Relaxed point defects in HfMo3O8 (P3m1)

Each is one defect in a periodic cell, named by the atoms that it adds and removes. Nearby atoms may have rearranged, and its site needn't be the most stable one. Unless it was free, the lattice is the bulk crystal's, which may come from another functional.

Mo in place of one O atom (Hf6Mo19O47, charge +3, atomic moments summing to 0.9 μB), loosely relaxed in r2SCAN:
72
Lattice="0 0 9.7655 8.5529 4.938 0 0 9.876 0" pbc="T T T"
Mo 1.234 2.545 0.021
Mo 5.683 4.765 0.033
Mo 1.54 7.508 0.014
Mo 4.087 7.485 0.003
Mo 7.272 7.453 0.015
Mo 2.822 9.671 0.021
Mo 8.526 9.673 0.004
Mo 6.967 12.414 0.032
O 1.431 0.826 1.127
O 4.232 5.725 1.089
O 7.1 5.734 1.108
O 1.333 5.786 1.112
O 5.677 8.14 1.11
O 7.073 10.679 1.09
O 8.516 13.16 1.105
O 2.873 3.251 1.282
O 4.251 10.738 1.282
O 5.6 3.233 1.43
O 2.815 8.208 1.419
O 8.517 8.209 1.419
Hf 2.737 5.136 2.358
Hf 5.816 9.678 2.359
Hf 8.543 14.807 2.351
Mo 4.078 2.355 2.725
O 7.104 4.101 3.631
O 0.003 1.62 3.692
O 1.44 4.142 3.704
O 4.187 4.168 3.678
O 2.835 6.624 3.71
O 7.156 9.021 3.711
O 1.404 9.068 3.693
O 4.306 9.052 3.702
O 5.702 11.418 3.68
O 5.707 6.561 3.978
O 8.536 11.538 3.98
Mo 1.281 2.551 4.914
Mo 5.717 4.736 4.905
Mo 0.014 4.755 4.928
Mo 1.561 7.533 4.924
Mo 4.123 7.509 4.926
Mo 7.305 7.46 4.924
Mo 2.85 9.711 4.915
Mo 6.96 12.458 4.904
Mo 4.275 2.468 5.108
O 1.416 0.818 5.971
O 7.115 5.722 5.979
O 1.399 5.789 6.002
O 4.248 5.751 5.969
O 5.712 8.195 5.997
O 7.105 10.682 5.972
O 8.513 13.179 5.978
O 2.795 3.288 6.068
O 4.245 10.653 6.07
O 0.02 3.265 6.318
O 2.839 8.261 6.318
O 5.7 13.165 6.328
Hf 8.537 4.928 7.234
Hf 2.823 5.006 7.225
Hf 5.748 9.817 7.225
O 4.254 4.128 8.533
O 5.702 11.494 8.534
O 0.008 1.616 8.573
O 1.461 4.122 8.624
O 7.124 4.113 8.584
O 2.812 6.579 8.568
O 7.104 9.022 8.571
O 1.404 9.074 8.573
O 4.3 9.079 8.623
O 2.835 1.636 8.84
O 5.681 6.548 8.825
O 8.512 11.521 8.825
Mo 4.434 2.559 9.639

Mo in place of one O atom (Hf6Mo19O47, charge +1, atomic moments summing to 0.9 μB), loosely relaxed in r2SCAN:
72
Lattice="0 0 9.7655 8.5529 4.938 0 0 9.876 0" pbc="T T T"
Mo 5.699 4.724 0.037
Mo 1.609 7.513 0.04
Mo 4.125 7.459 0.028
Mo 2.879 9.683 0.01
Mo 4.451 12.417 0.017
Mo 7.01 12.457 0.027
Mo 1.323 2.531 0.061
O 2.903 3.254 1.145
O 7.117 5.674 1.082
O 1.497 5.812 1.09
O 4.284 5.756 1.132
O 0.011 8.222 1.134
O 1.478 10.669 1.135
O 4.257 10.707 1.123
O 5.941 8.211 1.307
O 7.261 10.501 1.303
O 2.884 8.225 1.434
O 5.722 13.142 1.435
Mo 8.036 8.528 2.008
Hf 2.867 4.924 2.345
Hf 0.02 9.873 2.342
Hf 5.543 9.972 2.424
O 1.184 4.111 3.386
O 8.437 6.799 3.388
O 4.245 4.137 3.717
O 7.159 4.141 3.724
O 2.844 6.544 3.73
O 1.389 9.07 3.715
O 4.258 9.054 3.722
O 5.695 11.539 3.726
O 7.001 9.125 3.778
O 2.828 1.659 3.971
O 5.692 6.602 4.001
O 8.533 11.522 3.999
Mo 1.231 2.584 4.868
Mo 4.41 2.577 4.947
Mo 5.7 4.766 4.926
Mo 1.571 7.497 4.927
Mo 4.104 7.499 4.94
Mo 2.826 9.706 4.944
Mo 6.966 12.457 4.939
Mo 7.259 7.503 4.984
Mo 8.541 9.714 4.981
O 1.382 0.832 5.96
O 2.823 3.318 5.971
O 1.436 5.747 6.013
O 4.284 5.767 6.018
O 7.143 5.76 6.012
O 4.274 10.7 6.028
O 8.552 13.152 6.027
O 5.684 8.22 6.062
O 7.121 10.717 6.051
O 0.042 3.267 6.342
O 5.688 3.313 6.337
O 2.824 8.232 6.336
Hf 2.874 4.922 7.228
Hf 0.025 9.866 7.231
Hf 5.717 9.873 7.252
O 0.077 1.566 8.611
O 1.537 4.089 8.611
O 4.27 4.085 8.576
O 2.894 6.576 8.585
O 4.362 9.035 8.63
O 7.162 9.035 8.622
O 1.448 9.071 8.575
O 5.761 11.453 8.639
O 7.153 13.96 8.579
O 5.66 6.527 8.835
O 0.024 6.649 8.833
O 2.919 11.48 8.816
Mo 0.093 4.781 9.754
Mo 7.306 7.408 9.752

Mo in place of one O atom (Hf6Mo19O47, charge +5, atomic moments summing to 0.9 μB), loosely relaxed in r2SCAN:
72
Lattice="0 0 9.7655 8.5529 4.938 0 0 9.876 0" pbc="T T T"
Mo 1.231 2.535 0.022
Mo 5.674 4.766 0.03
Mo 7.268 7.44 0.016
Mo 1.526 7.512 0.015
Mo 4.082 7.482 0.002
Mo 2.811 9.675 0.023
Mo 8.52 9.671 0.002
Mo 6.963 12.405 0.03
O 1.434 0.828 1.137
O 4.228 5.721 1.089
O 7.089 5.73 1.111
O 1.326 5.785 1.118
O 5.673 8.135 1.116
O 7.068 10.678 1.09
O 8.506 13.152 1.108
O 2.875 3.243 1.307
O 4.244 10.745 1.308
O 5.578 3.22 1.407
O 2.806 8.207 1.415
O 8.511 8.203 1.415
Hf 2.719 5.158 2.328
Hf 5.826 9.652 2.329
Hf 8.535 14.802 2.334
Mo 4.003 2.312 2.704
O 0 1.622 3.69
O 4.306 4.029 3.726
O 1.479 4.132 3.711
O 7.133 4.118 3.706
O 2.861 6.61 3.716
O 7.157 9.047 3.715
O 1.405 9.064 3.69
O 4.317 9.088 3.711
O 5.641 11.59 3.725
O 5.702 6.555 3.963
O 8.528 11.533 3.963
Mo 1.287 2.526 4.898
Mo 0.039 4.748 4.916
Mo 5.705 4.811 4.916
Mo 1.57 7.532 4.909
Mo 4.132 7.534 4.916
Mo 7.309 7.468 4.909
Mo 2.832 9.728 4.899
Mo 7.019 12.41 4.916
Mo 4.233 12.318 5.173
O 4.24 5.748 5.943
O 7.097 10.674 5.942
O 1.416 0.818 5.975
O 7.104 5.719 5.972
O 1.397 5.792 5.995
O 5.714 8.192 5.992
O 8.503 13.171 5.97
O 2.809 3.283 6.085
O 4.247 10.667 6.087
O 0.029 3.26 6.298
O 5.753 3.322 6.293
O 2.838 8.271 6.297
Hf 8.539 4.93 7.261
Hf 2.802 5.034 7.256
Hf 5.761 9.784 7.256
O 4.261 4.126 8.505
O 5.704 11.502 8.505
O 0.006 1.617 8.57
O 1.462 4.118 8.63
O 7.128 4.115 8.59
O 2.808 6.587 8.571
O 7.108 9.015 8.573
O 1.404 9.073 8.569
O 4.298 9.082 8.629
O 2.831 1.634 8.838
O 5.675 6.547 8.823
O 8.508 11.517 8.823
Mo 4.44 2.564 9.607

Mo in place of one O atom (Hf6Mo19O47, charge +7, atomic moments summing to 0.9 μB), loosely relaxed in r2SCAN:
72
Lattice="0 0 9.7655 8.5529 4.938 0 0 9.876 0" pbc="T T T"
Mo 7.197 7.396 0.009
Mo 4.279 7.519 0.03
Mo 8.379 9.689 0.012
Mo 6.913 12.415 0.006
O 1.435 10.551 1.003
O 7.052 5.74 1.094
O 4.323 5.752 1.06
O 0.002 8.18 1.09
O 4.215 10.65 1.115
O 7.007 10.698 1.057
O 5.623 8.201 1.175
O 2.512 3.219 1.346
O 2.781 7.935 1.298
O 1.177 5.429 1.395
O 5.639 13.125 1.385
Mo 0.54 3.568 2.06
Hf 8.535 4.945 2.301
Hf 3.033 5.044 2.366
Hf 5.633 9.936 2.418
O 0.143 1.856 3.43
O 7.382 9.087 3.427
O 4.284 4.145 3.724
O 7.165 4.147 3.664
O 2.893 6.565 3.734
O 1.41 9.111 3.686
O 5.725 11.533 3.711
O 1.564 4.192 3.793
O 4.267 9.085 3.817
O 5.729 6.68 3.898
O 0.071 6.643 3.966
O 2.892 11.536 3.964
Mo 7.344 7.55 4.849
Mo 4.469 2.601 4.935
Mo 5.745 4.799 4.879
Mo 1.613 7.548 4.878
Mo 2.834 9.808 4.888
Mo 7.019 12.483 4.875
Mo 1.345 2.586 4.983
Mo 0.046 4.856 4.962
Mo 4.217 7.321 4.99
O 7.18 5.832 5.886
O 5.781 8.268 5.874
O 7.144 10.702 5.93
O 1.406 0.827 5.953
O 1.457 5.826 6.02
O 0.061 8.232 5.961
O 4.275 10.756 5.982
O 2.859 3.322 6.052
O 4.259 5.788 6.069
O 3.085 8.371 6.231
O 5.795 3.35 6.286
O 8.545 8.257 6.31
Hf 8.456 4.927 7.19
Hf 5.702 9.883 7.169
Hf 2.747 4.907 7.335
O 8.484 6.512 8.547
O 1.386 9.023 8.511
O 5.647 11.495 8.544
O 4.165 4.059 8.615
O 4.326 9.035 8.552
O 7.004 8.988 8.584
O 7.102 13.974 8.552
O 1.35 4.086 8.657
O 5.585 6.523 8.728
O 2.753 6.513 8.785
O 2.862 11.416 8.792
O 8.552 11.55 8.793
Mo 1.231 2.438 9.71
Mo 5.659 4.7 9.73
Mo 1.427 7.545 9.694
Mo 2.873 9.658 9.733
Mo 4.413 12.344 9.747

Mo in place of one O atom (Hf6Mo19O47, charge -1, atomic moments summing to 0.8 μB), loosely relaxed in r2SCAN:
72
Lattice="0 0 9.7655 8.5529 4.938 0 0 9.876 0" pbc="T T T"
Mo 1.296 2.542 0.141
Mo 0.006 4.77 0.143
Mo 7.261 7.481 0.141
O 7.079 5.707 1.149
O 4.32 5.786 1.077
O 5.623 8.229 1.142
O 1.47 10.64 1.145
O 4.227 10.722 1.076
O 8.551 13.138 1.079
O 2.927 3.282 1.154
O 1.447 5.822 1.172
O 7.104 10.758 1.166
O 5.701 3.294 1.383
O 2.851 8.232 1.384
Hf 2.962 4.991 2.307
Hf 0 9.794 2.318
Hf 5.592 9.933 2.302
Mo 0.003 3.422 2.696
O 1.629 4.174 3.65
O 8.55 6.476 3.587
O 6.92 9.091 3.635
O 4.293 4.123 3.7
O 2.863 6.581 3.699
O 1.409 9.045 3.705
O 4.26 9.066 3.697
O 5.69 11.517 3.702
O 7.142 13.981 3.7
O 5.686 6.577 3.967
O 2.864 11.511 3.963
O 8.55 11.53 3.96
Mo 1.292 2.562 4.904
Mo 5.705 4.756 4.931
Mo 1.581 7.494 4.93
Mo 4.114 7.497 4.93
Mo 7.263 7.5 4.906
Mo 2.853 9.691 4.929
Mo 8.551 9.705 4.895
Mo 4.436 12.431 4.933
Mo 6.973 12.438 4.929
O 2.872 3.274 6.037
O 4.247 5.743 6.008
O 1.429 5.775 6.017
O 7.123 5.754 6.006
O 5.681 8.214 6.034
O 1.43 10.688 5.997
O 4.302 10.679 6.014
O 7.116 10.714 6.007
O 8.552 13.197 6.014
O 0 3.279 6.305
O 2.844 8.227 6.329
O 5.704 13.166 6.329
Hf 0.004 0.069 7.232
Hf 2.79 4.903 7.232
Hf 5.766 9.841 7.232
O 4.253 4.13 8.549
O 1.398 9.062 8.545
O 4.301 9.067 8.544
O 7.157 14.002 8.546
O 2.846 6.547 8.552
O 5.707 11.486 8.555
O 0 1.638 8.693
O 1.433 4.11 8.693
O 7.126 9.051 8.693
O 5.689 6.577 8.816
O 2.86 11.511 8.811
O 8.55 11.528 8.826
Mo 4.431 2.566 9.747
Mo 5.714 4.754 9.744
Mo 4.117 7.507 9.743
Mo 2.841 9.687 9.74
Mo 1.584 7.489 9.758
Mo 6.969 12.429 9.75

Mo in place of one O atom (Hf6Mo19O47, charge -3, atomic moments summing to 0.9 μB), loosely relaxed in r2SCAN:
72
Lattice="0 0 9.7655 8.5529 4.938 0 0 9.876 0" pbc="T T T"
Mo 1.279 2.558 0.175
Mo 0.005 4.771 0.162
Mo 7.273 7.484 0.175
O 7.067 5.664 1.139
O 4.302 5.772 1.076
O 1.476 5.857 1.14
O 4.259 10.709 1.081
O 7.087 10.793 1.148
O 8.547 13.138 1.077
O 2.954 3.286 1.162
O 5.599 8.213 1.151
O 1.485 10.613 1.157
O 5.702 3.292 1.384
O 2.852 8.228 1.386
Hf 2.916 4.99 2.31
Hf 0.001 9.799 2.305
Hf 5.653 9.901 2.307
Mo 0.054 3.259 2.637
O 1.585 4.234 3.638
O 8.508 6.389 3.64
O 7 9.136 3.621
O 4.285 4.128 3.695
O 2.868 6.594 3.689
O 1.417 9.044 3.692
O 4.273 9.076 3.695
O 5.683 11.517 3.7
O 7.132 13.97 3.694
O 0 6.614 3.955
O 5.676 6.571 3.956
O 2.867 11.512 3.953
Mo 1.275 2.554 4.887
Mo 4.43 2.559 4.929
Mo 0.011 4.777 4.885
Mo 5.7 4.756 4.931
Mo 1.582 7.506 4.934
Mo 4.116 7.501 4.929
Mo 7.271 7.484 4.888
Mo 2.854 9.696 4.93
Mo 6.97 12.438 4.929
O 2.877 3.292 6.02
O 4.243 5.744 6.013
O 7.098 5.737 6.034
O 1.431 5.796 6.03
O 5.672 8.229 6.019
O 1.438 10.675 6.017
O 4.307 10.684 6.018
O 7.112 10.724 6.013
O 8.548 13.21 6.013
O 5.697 3.289 6.328
O 2.851 8.234 6.331
O 8.542 8.239 6.298
Hf 0.003 0.094 7.247
Hf 2.78 4.905 7.244
Hf 5.78 9.832 7.244
O 4.246 4.118 8.534
O 7.146 4.129 8.534
O 2.845 6.554 8.533
O 1.406 9.073 8.529
O 4.306 9.065 8.533
O 5.703 11.494 8.538
O 1.447 4.129 8.711
O 8.55 6.562 8.708
O 7.107 9.063 8.719
O 5.676 6.569 8.824
O 2.866 11.51 8.831
O 8.547 11.553 8.823
Mo 5.698 4.75 9.745
Mo 4.116 7.5 9.745
Mo 2.85 9.688 9.748
Mo 6.963 12.437 9.742
Mo 4.43 2.561 9.757
Mo 1.584 7.502 9.752
